Relaxed structures from a DFT study of HF adsorbed on α-quartz SiO2(0001) with 9.7 F per nm²

They can include metastable forms and reference structures, such as a clean host or a free molecule. Learned potentials proposed many of the starting structures, and made any amorphous part.

A slab (F15H15O70Si35), relaxed in r2SCAN+rVV10 with the first 56 atoms held:
135
Lattice="12.8783 0 0 -6.4392 11.153 0 0 0 27" pbc="T T F"
O 4.898 0.035 5
H 0.004 0.703 5.009
O 0.299 1.628 5
H 8.283 2.296 5.009
O 8.578 3.221 5
H 3.683 3.89 5.009
O 3.978 4.815 5
H -0.916 5.483 5.009
O -0.621 6.408 5
H 7.363 7.076 5.009
O 7.658 8.001 5
H 2.764 8.669 5.009
O 3.058 9.595 5
H -1.836 10.263 5.009
H 6.634 0.006 5.192
H 2.035 1.599 5.192
H 10.314 3.192 5.192
H 5.714 4.786 5.192
H 1.115 6.379 5.192
H -3.485 7.972 5.192
H 4.794 9.565 5.192
O 7.541 0.274 5.441
O 2.942 1.867 5.441
O -1.658 3.46 5.441
O 6.621 5.053 5.441
O 2.022 6.647 5.441
O -2.578 8.24 5.441
O 5.701 9.833 5.441
Si 4.106 0.968 6.098
Si -0.493 2.562 6.098
Si 7.786 4.155 6.098
Si 3.187 5.748 6.098
Si -1.413 7.341 6.098
Si 6.866 8.935 6.098
Si 2.267 10.528 6.098
O 9.677 0.513 6.697
O 5.077 2.107 6.697
O 0.478 3.7 6.697
O 8.757 5.293 6.697
O 4.157 6.887 6.697
O -0.442 8.48 6.697
O -5.042 10.073 6.697
O -0.869 1.538 7.291
O 7.41 3.131 7.291
O 2.81 4.724 7.291
O -1.789 6.317 7.291
O 6.49 7.911 7.291
O 1.891 9.504 7.291
O -2.709 11.097 7.291
Si 10.744 0.739 7.89
Si 6.144 2.333 7.89
Si 1.545 3.926 7.89
Si -3.054 5.519 7.89
Si 5.224 7.113 7.89
Si 0.625 8.706 7.89
Si -3.974 10.299 7.89
O 6.637 0.921 8.492
O 2.055 2.516 8.482
O 10.321 4.109 8.492
O 5.724 5.703 8.491
O 1.119 7.294 8.492
O -3.481 8.888 8.493
O 4.8 10.481 8.492
O 10.049 1.576 9.087
O 5.447 3.17 9.085
O 0.846 4.76 9.087
O 9.121 6.355 9.083
O 4.524 7.948 9.085
O -0.08 9.54 9.082
O -4.673 11.139 9.084
Si 1.718 1.484 9.679
Si 9.995 3.071 9.689
Si 5.394 4.665 9.686
Si 0.792 6.256 9.687
Si -3.812 7.849 9.686
Si 4.468 9.443 9.687
Si -0.137 11.035 9.684
O 4.835 0.147 10.296
O 0.251 1.771 10.277
O 8.526 3.333 10.3
O 3.927 4.933 10.294
O -0.676 6.519 10.3
O 7.6 8.117 10.3
O 2.998 9.708 10.294
O 7.385 0.066 10.869
O 2.796 1.671 10.869
O -1.8 3.268 10.873
O 6.482 4.853 10.868
O 1.879 6.446 10.868
O -2.726 8.034 10.868
O 5.55 9.633 10.872
Si 4.102 0.961 11.489
Si -0.49 2.551 11.483
Si 7.787 4.143 11.489
Si 3.184 5.733 11.489
Si -1.415 7.332 11.487
Si 6.862 8.929 11.49
Si 2.255 10.512 11.485
O 9.658 0.493 12.104
O 5.084 2.088 12.096
O 0.466 3.668 12.143
O 8.766 5.268 12.106
O 4.157 6.864 12.106
O -0.445 8.467 12.099
O -5.044 10.061 12.101
O 12.001 1.489 12.628
O 7.408 3.127 12.683
O 2.805 4.707 12.668
O -1.791 6.319 12.686
O 6.482 7.914 12.684
O 1.884 9.494 12.679
O -2.718 11.102 12.684
Si 10.797 0.637 13.23
Si 6.204 2.233 13.243
Si 5.285 7.011 13.245
Si 0.68 8.604 13.243
Si -3.92 10.207 13.247
Si 1.607 3.828 13.271
Si -2.994 5.431 13.251
F 6.772 0.821 13.642
F 5.862 5.601 13.636
F 1.243 7.19 13.636
F -3.349 8.791 13.633
F 2.192 2.427 13.674
F 10.457 4.026 13.68
F 4.889 10.38 13.677
F 10.172 1.322 14.498
F 5.584 2.864 14.53
F 1.016 4.52 14.539
F 9.255 6.066 14.532
F 4.665 7.633 14.537
F 0.062 9.235 14.531
F -4.538 10.828 14.537
F -0.194 2.06 15.376
H -1.041 2.375 15.569

A slab (F15H15O70Si35), relaxed in r2SCAN+rVV10 with the first 56 atoms held:
135
Lattice="12.8783 0 0 -6.4392 11.153 0 0 0 27" pbc="T T F"
O 4.898 0.035 5
H 0.004 0.703 5.009
O 0.299 1.628 5
H 8.283 2.296 5.009
O 8.578 3.221 5
H 3.683 3.89 5.009
O 3.978 4.815 5
H -0.916 5.483 5.009
O -0.621 6.408 5
H 7.363 7.076 5.009
O 7.658 8.001 5
H 2.764 8.669 5.009
O 3.058 9.595 5
H -1.836 10.263 5.009
H 6.634 0.006 5.192
H 2.035 1.599 5.192
H 10.314 3.192 5.192
H 5.714 4.786 5.192
H 1.115 6.379 5.192
H -3.485 7.972 5.192
H 4.794 9.565 5.192
O 7.541 0.274 5.441
O 2.942 1.867 5.441
O -1.658 3.46 5.441
O 6.621 5.053 5.441
O 2.022 6.647 5.441
O -2.578 8.24 5.441
O 5.701 9.833 5.441
Si 4.106 0.968 6.098
Si -0.493 2.562 6.098
Si 7.786 4.155 6.098
Si 3.187 5.748 6.098
Si -1.413 7.341 6.098
Si 6.866 8.935 6.098
Si 2.267 10.528 6.098
O 9.677 0.513 6.697
O 5.077 2.107 6.697
O 0.478 3.7 6.697
O 8.757 5.293 6.697
O 4.157 6.887 6.697
O -0.442 8.48 6.697
O -5.042 10.073 6.697
O -0.869 1.538 7.291
O 7.41 3.131 7.291
O 2.81 4.724 7.291
O -1.789 6.317 7.291
O 6.49 7.911 7.291
O 1.891 9.504 7.291
O -2.709 11.097 7.291
Si 10.744 0.739 7.89
Si 6.144 2.333 7.89
Si 1.545 3.926 7.89
Si -3.054 5.519 7.89
Si 5.224 7.113 7.89
Si 0.625 8.706 7.89
Si -3.974 10.299 7.89
O 6.646 0.922 8.488
O 2.037 2.512 8.484
O 10.317 4.107 8.492
O 5.721 5.702 8.493
O 1.118 7.294 8.492
O -3.478 8.889 8.493
O 4.805 10.482 8.489
O 10.045 1.574 9.086
O 5.444 3.168 9.085
O 0.847 4.762 9.087
O 9.129 6.356 9.087
O 4.523 7.949 9.084
O -0.073 9.543 9.086
O -4.675 11.135 9.084
Si 1.71 1.478 9.683
Si 9.991 3.069 9.688
Si 5.393 4.663 9.687
Si 0.794 6.257 9.689
Si -3.807 7.851 9.689
Si 4.479 9.444 9.685
Si -0.128 11.04 9.683
O 4.845 0.16 10.291
O 0.243 1.743 10.296
O 8.524 3.329 10.304
O 3.925 4.93 10.297
O -0.67 6.522 10.31
O 7.605 8.111 10.302
O 3.01 9.716 10.294
O 7.397 0.073 10.868
O 2.8 1.682 10.857
O -1.8 3.263 10.867
O 6.478 4.846 10.871
O 1.882 6.452 10.868
O -2.718 8.041 10.87
O 5.563 9.631 10.867
Si 4.1 0.965 11.481
Si -0.49 2.557 11.487
Si 7.783 4.136 11.495
Si 3.191 5.743 11.487
Si -1.417 7.329 11.495
Si 6.874 8.93 11.493
Si 2.274 10.53 11.479
O 9.681 0.507 12.099
O 5.074 2.092 12.103
O 0.486 3.689 12.095
O 8.757 5.268 12.108
O 4.165 6.876 12.096
O -0.44 8.458 12.12
O -5.031 10.057 12.098
O -0.87 1.545 12.683
O 7.402 3.117 12.685
O 2.81 4.732 12.683
O -1.8 6.319 12.691
O 6.489 7.914 12.685
O 1.899 9.507 12.674
O -2.725 11.094 12.656
Si 10.809 0.648 13.243
Si 1.61 3.831 13.24
Si 5.287 7.019 13.243
Si 0.715 8.593 13.225
Si 6.192 2.232 13.252
Si -2.999 5.418 13.252
Si -3.927 10.233 13.268
F 6.757 0.814 13.647
F 2.18 2.42 13.632
F 10.455 4.008 13.646
F 5.85 5.605 13.639
F 1.28 7.188 13.638
F 4.929 10.384 13.633
F -3.376 8.819 13.686
F 10.183 1.271 14.531
F 5.583 2.871 14.538
F 0.983 4.46 14.525
F 9.259 6.046 14.539
F 4.656 7.646 14.527
F 0.116 9.219 14.544
F -4.621 10.894 14.497
H -1.171 10.335 15.174
F -1.947 10.814 15.345
